Relaxed point defects in Al3PS5Cu2Mg (P-4)

Each is one defect in a periodic cell, named by the atoms that it adds and removes. Nearby atoms may have rearranged, and its site needn't be the most stable one. Unless it was free, the lattice is the bulk crystal's, which may come from another functional.

Mg in place of one P atom (Al24Cu16Mg9P7S40, charge -1), loosely relaxed in r2SCAN:
96
Lattice="7.6007 7.6007 0 -7.6007 7.6007 0 0 0 16.1218" pbc="T T T"
Al -1.972 5.623 0.013
Al -1.883 9.501 0.009
Al 1.893 13.19 0.004
Al 1.962 5.609 0.054
Al -5.57 9.059 0.287
Al 5.544 9.104 0.316
Mg 0 3.16 0.362
S -3.818 5.675 1.311
S 3.845 5.69 1.299
P -0.021 13.504 1.343
P -0.023 5.551 1.434
S -3.653 9.499 1.371
P 0.019 9.529 1.388
S 3.61 9.514 1.371
Al -0.009 0.952 2.139
Cu 3.812 7.593 2.632
Cu -3.766 11.422 2.645
Cu -3.799 3.81 2.684
Cu -3.81 7.581 2.654
Al 0 11.56 2.702
Al 0.002 7.583 2.752
Al 0.016 3.483 3.085
S -5.758 7.722 3.846
S 5.779 7.777 3.811
S -1.891 7.64 4.008
S 1.906 7.624 3.992
S -1.883 11.467 3.99
S 1.88 11.515 3.988
S -1.98 3.889 4.124
S 2.017 3.908 4.089
Al -5.756 5.886 5.147
Cu 5.759 5.902 5.178
Al 5.656 9.508 5.225
Al -1.873 9.563 5.231
Cu 1.889 1.906 5.287
Al 1.937 5.78 5.307
Cu 1.855 9.574 5.277
Cu -1.893 5.799 5.421
S -3.923 5.775 6.528
S 3.83 5.778 6.539
S 3.806 9.531 6.544
S -3.726 9.551 6.535
S 0.049 13.367 6.541
S -0.088 1.93 6.559
S 0.094 5.736 6.621
S -0.062 9.55 6.584
Mg -0.005 0.037 8.04
Mg -3.818 3.855 8.008
Mg 3.815 3.852 8.031
Mg -3.805 7.65 8.027
Mg 0.011 11.472 8.042
Mg 0 3.8 8.06
Mg -0.009 7.649 8.065
Mg 3.807 7.65 8.055
S -1.912 7.51 9.545
S 1.899 7.643 9.549
S -5.7 7.651 9.542
S 1.91 3.722 9.56
S -1.915 3.809 9.551
S 5.701 7.523 9.555
S 1.904 11.341 9.569
S -1.892 11.43 9.568
Cu -5.697 5.703 10.827
Al -1.889 5.657 10.835
Cu 1.875 5.687 10.81
Cu -1.898 9.461 10.823
Cu 5.717 9.459 10.842
Al -5.704 9.472 10.863
Al 1.894 9.481 10.853
Al -1.904 13.28 10.86
S -3.754 5.611 12.111
S -0.021 5.623 12.141
S 3.788 5.613 12.105
S -3.817 9.466 12.129
S 0.017 9.476 12.139
S 3.776 9.462 12.124
S -0.021 13.265 12.132
S 0.026 1.892 12.161
Al -3.763 7.527 13.335
Al 3.757 7.525 13.334
Al -0.002 7.546 13.368
Al -0.005 15.171 13.407
Cu -3.837 11.339 13.51
Cu 3.832 11.339 13.508
Cu -0.004 11.379 13.511
Cu 0 3.773 13.579
P -5.636 7.445 14.677
P 5.628 7.519 14.686
P 1.884 7.506 14.751
P -1.889 7.565 14.751
S -1.922 11.329 14.789
S 1.916 11.345 14.787
S -1.91 3.664 14.939
S 1.907 3.672 14.951
Al 1.879 9.486 16.084
Al -1.895 13.211 16.079

Mg in place of one P atom (Al24Cu16Mg9P7S40, charge -3), relaxed in r2SCAN:
96
Lattice="7.6007 7.6007 0 -7.6007 7.6007 0 0 0 16.1218" pbc="T T T"
Al 1.995 9.564 0.027
Al -1.901 13.256 0.008
Al -1.996 9.556 0.066
Al 1.888 13.253 0.051
Al -1.456 1.463 0.737
Al 1.427 1.438 0.766
P -0.023 5.601 1.336
S -3.801 5.675 1.315
S 3.819 5.686 1.307
S -3.847 9.495 1.329
S 3.825 9.489 1.321
P 0.02 9.453 1.366
P -0.028 13.246 1.452
Al -0.009 0.258 2.586
Al 0.012 3.102 2.6
Cu -3.754 3.754 2.646
Cu -3.838 7.598 2.627
Cu 3.858 7.603 2.634
Cu -3.82 11.376 2.637
Al 0.002 7.51 2.698
Al 0.004 11.345 2.75
S -1.872 3.765 3.992
S 1.901 3.792 3.978
S -5.703 7.522 4.02
S 1.903 7.538 3.978
S 5.708 7.546 4.045
S -1.897 7.57 3.987
S -1.908 11.357 4.005
S 1.922 11.369 4.001
Al 1.881 5.635 5.22
Al -1.893 9.469 5.229
Al 5.696 9.48 5.197
Al 1.892 13.263 5.242
Cu 1.872 1.874 5.265
Cu -1.864 5.647 5.305
Cu 1.863 9.449 5.299
Cu -1.88 13.26 5.357
S -3.747 9.499 6.532
S 3.839 9.497 6.537
S -0.077 1.904 6.573
S -3.844 5.662 6.553
S 0.073 5.683 6.601
S 3.729 5.67 6.561
S -0.074 9.493 6.586
S 0.079 13.252 6.615
Mg -0.001 0 8.016
Mg -3.841 7.593 7.994
Mg 0.002 7.59 8.047
Mg 3.823 7.595 8.005
Mg -0.005 3.782 8.07
Mg -3.802 11.381 8.058
Mg 0.001 11.372 8.1
Mg 3.809 11.377 8.054
S -1.939 7.589 9.482
S 5.712 7.58 9.523
S -5.717 7.7 9.526
S 1.926 7.717 9.502
S 1.9 3.758 9.583
S -1.902 3.879 9.584
S 1.915 11.379 9.588
S -1.909 11.483 9.587
Cu -1.873 1.905 10.85
Cu -5.733 5.765 10.821
Al -1.933 5.777 10.825
Cu 1.944 5.764 10.762
Cu -1.908 9.499 10.823
Al 1.879 1.908 10.891
Al 5.716 5.761 10.862
Al 1.918 9.518 10.87
S -0.013 5.851 12.006
S -3.8 5.758 12.09
S 3.83 5.758 12.093
S -3.828 9.522 12.127
S 3.795 9.53 12.127
S 0.019 9.576 12.111
S -0.023 13.335 12.148
S 0.021 1.933 12.18
Cu -0.03 4.015 13.349
Al -3.861 7.625 13.429
Al 3.85 7.631 13.427
Al -0.008 7.677 13.384
Cu -3.738 11.44 13.444
Cu 3.742 11.447 13.443
Al 0.003 0.01 13.5
Cu -0.001 11.435 13.532
S 1.936 4.087 14.626
S -1.946 3.992 14.681
P -1.919 7.702 14.73
P 1.908 7.684 14.727
P -5.699 7.578 14.829
P 5.696 7.627 14.827
S -1.913 11.385 14.823
S 1.911 11.415 14.823
Mg 0.038 3.485 15.936
Al -1.978 5.752 16.07
Al 1.967 5.772 16.098

Mg in place of one P atom (Al24Cu16Mg9P7S40, charge +2, atomic moments summing to 0.4 μB), loosely relaxed in r2SCAN:
96
Lattice="7.6007 7.6007 0 -7.6007 7.6007 0 0 0 16.1218" pbc="T T T"
Al 5.676 5.732 0.05
Al -5.683 5.717 0.091
Al -1.926 5.723 0.067
Al 1.913 5.7 0.116
Al 1.845 9.542 0.059
Al -1.836 9.557 0.116
S -3.791 5.698 1.336
S 3.815 5.707 1.336
S -3.747 9.535 1.347
S 3.706 9.534 1.373
P -0.023 13.442 1.432
P -0.029 5.607 1.454
P 0.026 9.524 1.491
Cu -3.788 7.605 2.627
Al 0.014 0.28 2.731
Cu -3.814 3.831 2.687
Cu 3.818 3.828 2.665
Cu 3.795 7.6 2.65
Al 0.013 3.568 2.764
Al -0.002 7.555 2.839
Al -0.008 11.498 2.827
S -1.9 3.749 3.98
S 1.924 3.783 3.981
S -1.933 7.618 4.015
S 1.926 7.581 4.021
S -5.676 7.653 3.963
S 5.702 7.683 3.962
S -1.92 11.411 4.028
S 1.907 11.458 4.026
Cu 1.866 1.91 5.334
Cu -1.867 5.675 5.304
Al 1.888 5.675 5.271
Al -5.716 5.761 5.266
Cu 5.739 5.763 5.299
Al -1.897 9.512 5.292
Cu 1.855 9.52 5.324
Al 5.683 9.511 5.312
S -3.839 5.702 6.524
S 3.765 5.698 6.524
S -0.071 1.901 6.61
S 0.059 5.681 6.588
S -3.763 9.515 6.559
S -0.068 9.508 6.607
S 3.816 9.512 6.562
S 0.059 13.318 6.587
Mg -3.795 7.597 8.031
Mg 3.78 7.592 8.038
Mg -3.812 3.816 8.063
Mg 0.001 3.798 8.102
Mg -0.008 7.588 8.079
Mg 7.589 7.598 8.093
Mg -3.785 11.415 8.058
Mg 0.006 11.415 8.094
S -1.915 3.821 9.601
S 1.922 3.764 9.597
S -1.923 7.512 9.575
S 5.666 7.489 9.57
S -5.683 7.619 9.564
S 1.902 7.633 9.577
S -1.904 11.403 9.609
S 1.907 11.353 9.613
Cu 5.677 9.44 10.804
Al -5.685 9.479 10.811
Cu -5.684 5.704 10.885
Al -1.916 5.676 10.87
Cu 1.928 5.71 10.878
Cu -1.868 9.441 10.853
Al 1.879 9.48 10.858
Al -1.918 13.256 10.875
S 0.019 1.903 12.087
S -0.022 5.696 12.141
S -3.816 9.451 12.131
S 3.788 9.458 12.134
S -3.776 5.584 12.221
S 3.82 5.592 12.225
S 0.026 9.524 12.187
S -0.026 13.264 12.16
Al 0.001 0.001 13.301
Cu 0.019 3.774 13.379
Al -3.799 7.532 13.376
Al 3.785 7.547 13.383
Al -0.003 7.598 13.393
Cu -3.79 11.235 13.592
Cu 3.822 11.231 13.617
Cu 0.002 11.405 13.563
P -5.747 7.629 14.783
P -1.902 7.644 14.799
P 1.89 7.576 14.804
P 5.746 7.681 14.779
S -1.747 3.803 14.9
S 1.762 3.803 14.914
S -1.891 11.427 14.894
S 1.894 11.45 14.888
Al -4.547 9.592 15.39
Al 4.59 9.618 15.464
Mg 0.038 2.092 16.077

Mg in place of one P atom (Al24Cu16Mg9P7S40, charge -2, atomic moments summing to 0.4 μB), loosely relaxed in r2SCAN:
96
Lattice="7.6007 7.6007 0 -7.6007 7.6007 0 0 0 16.1218" pbc="T T T"
Al -1.952 9.559 0.046
Al 1.953 9.584 0.002
Al -1.92 13.266 0.006
Al 1.896 13.268 0.055
Al 5.933 9.166 0.698
Al -5.976 9.113 0.777
P -0.014 5.575 1.333
S -3.794 5.667 1.309
S 3.808 5.675 1.306
S -3.761 9.505 1.374
P 0.022 9.472 1.374
S 3.734 9.493 1.367
P -0.036 13.314 1.436
Al 0.033 3.049 2.526
Al -0.001 0.286 2.646
Cu -3.849 7.581 2.625
Cu 3.852 7.581 2.642
Cu -3.771 3.779 2.671
Cu 3.794 3.795 2.677
Al -0.002 7.504 2.703
Al 0.002 11.389 2.755
S -1.834 3.703 3.924
S 1.875 3.746 3.941
S -5.689 7.509 4.028
S 1.897 7.515 3.974
S 5.7 7.537 4.042
S -1.901 7.559 3.982
S -1.896 11.364 4.015
S 1.911 11.373 4.004
Cu -1.857 5.602 5.249
Al 1.858 5.598 5.202
Al -1.884 9.461 5.231
Al 5.694 9.467 5.212
Cu 1.86 9.438 5.289
Cu -5.738 9.46 5.268
Al 1.901 13.253 5.263
Cu -1.874 13.26 5.368
S -3.817 5.643 6.532
S 3.714 5.649 6.534
S -3.747 9.49 6.52
S 3.834 9.491 6.526
S -0.08 1.9 6.578
S 0.056 5.658 6.581
S -0.068 9.485 6.584
S 0.083 13.255 6.621
Mg 0 -0.001 8.029
Mg -3.831 7.578 7.982
Mg 0.002 7.572 8.037
Mg 3.811 7.576 7.989
Mg -0.008 3.777 8.085
Mg -3.799 11.371 8.058
Mg -0.004 11.367 8.104
Mg 3.807 11.368 8.059
S -1.937 7.589 9.484
S 5.699 7.58 9.517
S -5.705 7.697 9.522
S 1.922 7.712 9.501
S 1.904 3.766 9.591
S -1.911 3.885 9.597
S 1.912 11.387 9.592
S -1.91 11.491 9.599
Cu -1.882 1.902 10.842
Cu -5.732 5.77 10.83
Al -1.947 5.785 10.835
Cu 1.948 5.77 10.782
Cu -1.904 9.499 10.821
Al 1.887 1.907 10.881
Al 5.723 5.773 10.868
Al 1.911 9.519 10.86
S -0.022 5.835 12.014
S -3.812 5.775 12.123
S 3.843 5.777 12.113
S -3.824 9.531 12.128
S 3.79 9.536 12.125
S 0.019 9.575 12.118
S 0.018 1.935 12.171
S -0.018 13.362 12.172
Cu -0.039 3.989 13.339
Al -3.854 7.656 13.442
Al -0.012 7.667 13.371
Al 3.84 7.656 13.432
Cu -3.718 11.441 13.436
Cu 3.743 11.449 13.438
Al 0.004 0.044 13.508
Cu 0.002 11.443 13.521
S 1.953 4.081 14.608
S -1.958 3.934 14.709
P -1.911 7.69 14.74
P 1.896 7.692 14.733
S -1.901 11.397 14.825
S 1.907 11.444 14.819
P -5.703 7.621 14.873
P 5.696 7.66 14.855
Mg 0.071 3.457 15.901
Al -1.965 5.729 16.069
Al 1.966 5.764 16.082

Mg in place of one Cu atom (Al24Cu15Mg9P8S40, charge +1), loosely relaxed in r2SCAN:
96
Lattice="7.6007 7.6007 0 -7.6007 7.6007 0 0 0 16.1218" pbc="T T T"
Al -1.953 5.709 0.025
Al -5.649 9.493 0.027
Al -1.926 9.553 0.036
Al 1.928 13.248 0.035
Al 1.943 5.693 0.065
Al 5.662 9.503 0.065
S -3.799 5.695 1.323
S 3.822 5.694 1.321
S -3.801 9.505 1.322
S 3.782 9.507 1.319
P 0.024 1.905 1.39
P -0.023 5.696 1.385
P 0.029 9.505 1.38
P -0.026 13.294 1.379
Cu -3.799 3.799 2.632
Cu 3.8 3.8 2.631
Cu -3.8 7.6 2.623
Cu 3.801 7.601 2.619
Al 0.003 3.802 2.778
Al 0.001 7.607 2.763
Al 0 11.4 2.764
Al 0.001 15.193 2.762
S -1.915 3.782 3.989
S 1.919 3.817 3.991
S -5.683 7.579 3.988
S -1.916 7.621 3.988
S 1.92 7.582 3.985
S 5.684 7.618 3.985
S -1.915 11.388 3.985
S 1.916 11.413 3.986
Al -1.894 1.9 5.261
Cu 1.866 1.896 5.302
Cu -1.866 5.702 5.302
Al 1.895 5.7 5.261
Al -1.893 9.509 5.258
Cu 1.876 9.498 5.304
Cu -1.875 13.303 5.304
Al 1.895 13.292 5.258
S -3.837 5.679 6.523
S 3.758 5.692 6.533
S -3.763 9.521 6.522
S 3.844 9.508 6.534
S -0.065 1.908 6.583
S 0.065 5.691 6.583
S -0.062 9.515 6.575
S 0.064 13.286 6.575
Mg 3.801 3.804 8.049
Mg -3.8 7.6 7.979
Mg 0.005 7.608 8.042
Mg 3.801 7.6 8.016
Mg -0.004 15.193 8.042
Mg 0.001 3.799 8.081
Mg 0.001 11.4 8.084
Mg 3.802 11.396 8.05
S 5.691 7.532 9.532
S -5.678 7.628 9.509
S -1.922 7.572 9.509
S 1.911 7.668 9.531
S 1.907 3.749 9.593
S -1.905 3.848 9.594
S -1.911 11.446 9.579
S 1.912 11.353 9.579
Cu -5.702 5.712 10.827
Al -1.952 5.746 10.803
Cu 1.939 5.735 10.806
Al 5.701 5.704 10.849
Al -5.648 9.453 10.803
Cu -1.898 9.487 10.827
Al 1.901 9.495 10.85
Cu 5.662 9.465 10.813
S 0.031 1.818 12.07
S -3.784 5.689 12.133
S 3.824 5.688 12.138
S -0.029 5.779 12.069
S -3.816 9.508 12.133
S 0.017 9.536 12.133
S 3.777 9.512 12.14
S -0.016 13.265 12.133
Al -3.799 7.599 13.37
Al 3.8 7.599 13.369
Al -0.005 7.661 13.396
Al 0.007 15.138 13.397
Mg 0.001 3.799 13.457
Cu -3.783 11.399 13.482
Cu 0 11.401 13.527
Cu 3.787 11.4 13.488
P 5.696 7.621 14.75
P -5.688 7.568 14.759
P -1.91 7.635 14.759
P 1.904 7.577 14.752
S -1.91 11.389 14.819
S 1.911 11.411 14.818
S -1.955 3.791 14.871
S 1.958 3.807 14.868
Al 5.662 5.663 16.11
Al 1.94 9.537 16.11

Al in place of one S atom (Al25Cu16Mg8P8S39, charge +1), relaxed in r2SCAN:
96
Lattice="7.6007 7.6007 0 -7.6007 7.6007 0 0 0 16.1218" pbc="T T T"
Al 1.77 1.929 0.06
Al -1.698 9.557 0.053
S -3.789 5.716 1.261
S 3.814 5.653 1.257
S 3.806 9.512 1.317
P -0.13 1.903 1.397
P -0.023 5.693 1.352
P 0.221 9.504 1.376
P -0.028 13.29 1.354
Al -3.734 9.513 1.528
Cu -3.806 3.832 2.601
Cu 3.795 7.564 2.576
Al -0.056 3.805 2.735
Al 0.067 7.599 2.703
Al 7.541 7.59 2.723
Al 0.063 11.396 2.717
Cu -3.807 7.302 2.843
Cu 3.795 4.103 2.864
S -1.938 3.799 3.999
S 1.863 3.799 4.003
S -5.739 7.591 3.992
S -1.878 7.649 3.952
S 1.936 7.565 3.989
S 5.655 7.602 3.988
S -1.877 11.353 3.966
S 1.929 11.432 3.998
Cu 1.848 1.89 5.33
Cu -1.911 5.732 5.29
Al 1.862 5.703 5.286
Al -1.886 9.499 5.298
Cu 1.887 9.497 5.294
Al 5.688 9.5 5.258
Cu -1.907 13.279 5.291
Al 1.863 13.293 5.288
S -3.865 5.711 6.536
S 3.735 5.676 6.533
S -3.765 9.506 6.522
S 3.837 9.509 6.536
S -0.085 1.909 6.579
S 0.02 5.702 6.574
S -0.048 9.506 6.575
S 0.023 13.284 6.577
Mg -3.804 7.609 8.048
Mg 3.801 7.596 8.028
Mg -3.8 3.805 8.061
Mg -0.017 3.802 8.095
Mg -0.001 7.603 8.076
Mg 7.589 7.601 8.064
Mg -3.806 11.393 8.073
Mg 0.004 11.396 8.102
S -1.91 7.545 9.538
S 5.685 7.537 9.535
S -5.701 7.67 9.529
S 1.914 7.662 9.531
S 1.897 3.756 9.572
S -1.918 3.854 9.586
S -1.907 11.441 9.575
S 1.914 11.37 9.581
Cu -5.687 5.741 10.828
Cu 1.901 5.722 10.818
Cu -1.898 9.479 10.828
Al 1.909 9.499 10.846
Cu 5.704 9.478 10.818
Al 1.896 1.897 10.856
Al -1.905 5.717 10.864
Al 5.704 5.703 10.851
S 0.013 1.923 12.128
S -3.78 5.722 12.144
S -0.011 5.678 12.124
S 3.819 5.667 12.117
S -3.819 9.525 12.12
S 0.028 9.522 12.119
S 3.787 9.512 12.119
S -0.01 13.295 12.12
Al 0.015 7.601 13.341
Al 3.806 7.584 13.326
Al 0.002 0.008 13.356
Al -3.792 7.64 13.386
Cu -3.795 3.81 13.465
Cu 0.002 3.803 13.509
Cu -3.799 11.4 13.501
Cu 0.019 11.413 13.484
P -1.867 7.65 14.737
P 1.923 7.566 14.719
P 5.689 7.622 14.722
S -1.917 3.798 14.795
S 1.902 3.777 14.816
P -5.709 7.601 14.754
S -1.875 11.377 14.785
S 1.927 11.418 14.789
Al -1.913 5.688 16.049
Al 2.03 9.529 16.05
Al -1.914 13.252 16.041
Al 1.909 5.64 16.09
Al 5.623 9.542 16.103
Al 1.907 13.27 16.095

Al in place of one S atom (Al25Cu16Mg8P8S39, charge +3), loosely relaxed in r2SCAN:
96
Lattice="7.6007 7.6007 0 -7.6007 7.6007 0 0 0 16.1218" pbc="T T T"
S -3.785 5.705 1.278
S 3.814 5.675 1.276
S 3.803 9.519 1.318
P 0.004 1.917 1.387
P -0.024 5.699 1.358
P 0.081 9.517 1.363
P -0.024 13.299 1.361
Al -3.657 9.512 1.892
Cu -3.812 3.825 2.611
Cu 3.792 7.587 2.581
Al 0.044 7.596 2.715
Al 7.574 7.594 2.733
Al 0.042 11.417 2.733
Al -0.028 3.821 2.75
Cu 3.79 4.126 2.88
Cu -3.814 7.289 2.861
S -1.925 3.788 3.974
S 1.878 3.803 4.022
S -5.723 7.598 4.012
S 1.923 7.583 3.969
S 5.673 7.62 3.959
S -1.896 7.654 3.965
S -1.897 11.345 3.977
S 1.916 11.422 3.984
Cu -1.912 5.714 5.282
Al 1.871 5.734 5.298
Cu 5.689 5.697 5.275
Al -1.892 9.497 5.35
Cu 1.884 9.498 5.293
Al 5.686 9.502 5.262
Al 1.871 13.273 5.301
Cu 1.849 1.895 5.361
S -3.856 5.699 6.533
S 3.746 5.692 6.528
S -3.772 9.502 6.548
S 3.832 9.505 6.526
S -0.089 1.906 6.573
S 0.015 5.712 6.554
S -0.04 9.505 6.578
S 0.012 13.277 6.552
Mg 3.804 7.607 8.041
Mg -0.02 3.807 8.076
Mg 3.793 3.807 8.081
Mg -3.806 7.589 8.067
Mg 0.001 7.6 8.083
Mg 7.585 7.593 8.051
Mg 0.001 11.4 8.104
Mg 3.801 11.392 8.065
S 5.696 7.537 9.541
S -5.716 7.652 9.538
S 1.912 7.661 9.542
S -1.909 3.829 9.581
S 1.885 3.767 9.566
S -1.903 7.523 9.55
S -1.907 11.43 9.582
S 1.91 11.368 9.581
Al 1.888 1.9 10.825
Cu -5.708 5.733 10.834
Cu 1.895 5.725 10.816
Al 5.697 5.699 10.837
Cu -1.882 9.462 10.817
Al 1.911 9.502 10.843
Cu 5.702 9.468 10.827
Al -1.9 5.685 10.85
S 0.021 1.917 12.131
S -3.783 5.68 12.131
S -0.003 5.658 12.133
S 3.817 5.693 12.113
S -3.82 9.522 12.093
S 0.024 9.517 12.131
S 3.787 9.523 12.128
S -0.022 13.275 12.139
Al -3.795 7.618 13.298
Al 0.032 7.588 13.321
Al 3.804 7.605 13.332
Al 7.589 7.602 13.341
Cu 3.796 3.802 13.425
Cu -3.796 3.8 13.495
Cu 0.008 3.789 13.513
Cu 0 11.401 13.51
P -5.676 7.568 14.723
P -1.9 7.614 14.702
P 1.912 7.576 14.734
P 5.696 7.633 14.736
S -1.903 3.795 14.81
S 1.944 3.818 14.79
S -1.934 11.422 14.767
S 1.913 11.417 14.809
Al 1.723 1.933 15.949
Al -1.643 9.558 15.925
Al -1.916 5.675 16.069
Al 1.912 5.674 16.117
Al 5.686 5.695 16.075
Al 2.004 9.53 16.065
Al 5.651 9.545 16.12
Al 1.914 13.261 16.119

Al in place of one S atom (Al25Cu16Mg8P8S39, charge -1), loosely relaxed in r2SCAN:
96
Lattice="7.6007 7.6007 0 -7.6007 7.6007 0 0 0 16.1218" pbc="T T T"
Al -5.622 5.67 0.018
Al 1.968 5.723 0.129
Al -1.837 5.752 0.089
S 3.865 9.601 1.217
S -3.755 5.717 1.316
S 3.902 5.703 1.322
S -3.788 9.559 1.285
P -0.018 9.586 1.281
P 0.011 13.338 1.337
P 0.059 1.972 1.383
P 0.068 5.853 1.564
Cu 4.047 7.695 2.451
Cu -3.755 3.819 2.629
Cu -3.845 7.643 2.564
Cu 3.786 3.817 2.679
Al -7.525 7.631 2.718
Al -0.028 11.429 2.698
Al 0.052 3.855 2.816
Al -0.027 7.907 2.965
S 1.904 11.449 3.926
S -1.895 3.758 4.011
S -5.651 7.572 3.995
S -2.062 7.597 4.002
S 5.809 7.567 3.956
Al 2.38 7.659 4.02
S -1.909 11.351 4.002
S 1.933 3.736 4.064
Cu 0.964 9.491 4.644
Al 5.691 9.438 5.233
Cu -1.847 5.699 5.329
Al -1.978 9.454 5.277
Cu -1.879 13.267 5.315
Al 1.893 13.286 5.254
Cu 1.832 1.837 5.361
Al 1.923 5.637 5.399
S 3.769 9.359 6.411
S -3.851 5.608 6.542
S -0.113 1.853 6.614
S -3.812 9.438 6.601
S -0.164 9.478 6.64
S 0.077 13.253 6.59
S 3.855 5.516 6.682
S 0.021 5.572 6.695
Mg -3.789 7.504 8.042
Mg 3.842 7.518 7.993
Mg 3.793 11.25 7.981
Mg 0.012 7.526 8.066
Mg -0.002 11.384 8.118
Mg 0.012 15.151 8.072
Mg -0.015 3.702 8.167
Mg -3.761 11.274 8.18
S 1.945 7.669 9.521
S 1.909 3.734 9.644
S -1.956 3.8 9.604
S -1.899 7.519 9.558
S 5.709 7.531 9.557
S -5.68 7.653 9.556
S 1.936 11.336 9.575
S -1.859 11.416 9.671
Cu -5.689 5.704 10.823
Cu 1.921 5.75 10.825
Al -1.903 5.683 10.861
Al 5.712 5.713 10.887
Cu -1.878 9.426 10.882
Cu 5.724 9.449 10.87
Al -5.684 9.471 10.897
Al 1.936 9.483 10.863
S -3.777 5.688 12.14
S -0.001 5.702 12.118
S 3.826 5.715 12.144
S 0.06 9.511 12.149
S 0.006 13.299 12.143
S 0.042 1.928 12.172
S -3.805 9.508 12.168
S 3.802 9.533 12.166
Al -7.573 7.605 13.39
Al -3.775 7.588 13.392
Al 0.028 7.601 13.39
Al 3.82 7.619 13.392
Cu -3.729 3.834 13.549
Cu 0.055 3.844 13.516
Cu 3.775 3.822 13.508
Cu 0.038 11.41 13.518
P 5.728 7.672 14.748
S -1.819 3.905 14.845
P -5.672 7.604 14.767
P -1.877 7.643 14.76
P 1.929 7.58 14.773
S -1.899 11.444 14.754
S 1.946 11.432 14.807
S 1.923 3.885 14.869
Al -1.864 2.018 16.109
Al 1.96 1.98 16.11
Al 5.696 5.704 16.078
Al -1.935 9.608 16.079
Al 1.956 9.554 16.104

Al in place of one S atom (Al25Cu16Mg8P8S39, charge -3), loosely relaxed in r2SCAN:
96
Lattice="7.6007 7.6007 0 -7.6007 7.6007 0 0 0 16.1218" pbc="T T T"
Al -1.89 1.95 0.036
Al 1.914 9.516 0
Cu -3.659 11.104 0.258
Al -5.258 9.233 0.417
Al -2.316 9.129 0.526
S 3.809 5.748 1.161
S -3.806 5.49 1.27
S 3.799 9.448 1.278
P 0.04 1.88 1.358
P -0.039 5.692 1.365
P 0.023 9.465 1.361
P -0.019 13.294 1.365
Cu -3.841 7.684 1.853
Al -3.816 9.981 2.416
Cu 3.815 7.565 2.639
Al 0.001 3.77 2.72
Al -7.587 7.601 2.738
Al 0.018 7.596 2.747
Cu 3.8 11.269 2.684
Al -0.004 11.361 2.714
S -1.908 3.762 4.007
S 1.837 3.852 4.034
S -5.729 7.49 4.029
S 1.941 7.562 4.003
S 5.689 7.594 4.005
S 1.901 11.371 4.001
S -1.794 7.53 4.093
S -1.798 11.428 4.085
Al -1.874 1.881 5.247
Cu -5.721 9.467 5.238
Al -1.868 9.478 5.206
Al 1.838 5.696 5.275
Cu 1.854 9.464 5.321
Al 1.839 13.247 5.268
Cu -1.843 5.637 5.378
Cu -1.841 13.334 5.371
S -3.871 5.656 6.544
S 3.732 5.684 6.545
S -3.749 9.5 6.503
S 3.855 9.491 6.534
S -0.055 1.887 6.599
S -0.065 9.494 6.627
S 0.068 5.677 6.687
S 0.068 13.271 6.681
Mg -3.811 7.594 7.975
Mg 3.79 7.586 8.013
Mg -3.8 11.377 8.026
Mg 3.791 11.378 8.05
Mg 0.006 3.76 8.121
Mg -7.596 7.603 8.09
Mg -0.021 7.606 8.097
Mg -0.019 11.366 8.13
S -1.954 7.549 9.531
S 5.672 7.543 9.528
S -5.666 7.687 9.531
S 1.913 7.675 9.533
S 1.932 3.747 9.583
S -1.924 3.855 9.577
S -1.941 11.443 9.595
S 1.911 11.354 9.589
Cu -5.691 5.745 10.811
Cu 1.914 5.73 10.817
Cu 5.706 9.485 10.819
Al -1.923 5.724 10.861
Al 5.678 5.717 10.866
Al -5.662 9.5 10.889
Cu -1.944 9.468 10.854
Al 1.9 9.494 10.869
S 0.028 1.922 12.102
S -3.791 5.696 12.126
S -0.025 5.719 12.081
S 3.81 5.712 12.128
S 0.008 9.522 12.104
S 3.783 9.52 12.115
S -0.02 13.323 12.082
S -3.825 9.526 12.189
Al -7.566 7.619 13.378
Al -3.803 7.591 13.429
Al -0.037 7.615 13.379
Al 3.798 7.615 13.378
Cu 0.031 11.429 13.446
Cu -3.801 3.801 13.505
Cu -0.025 3.839 13.455
Cu 3.776 3.862 13.684
P 1.882 7.603 14.708
P 5.715 7.683 14.703
S -1.902 3.778 14.788
S 1.816 3.834 14.8
P -5.701 7.551 14.756
P -1.901 7.611 14.759
S 1.897 11.374 14.787
S -1.842 11.48 14.763
Al 5.706 5.71 16.016
Al -1.954 5.66 16.081
Al 1.885 5.66 16.064
Al 1.923 13.233 16.11
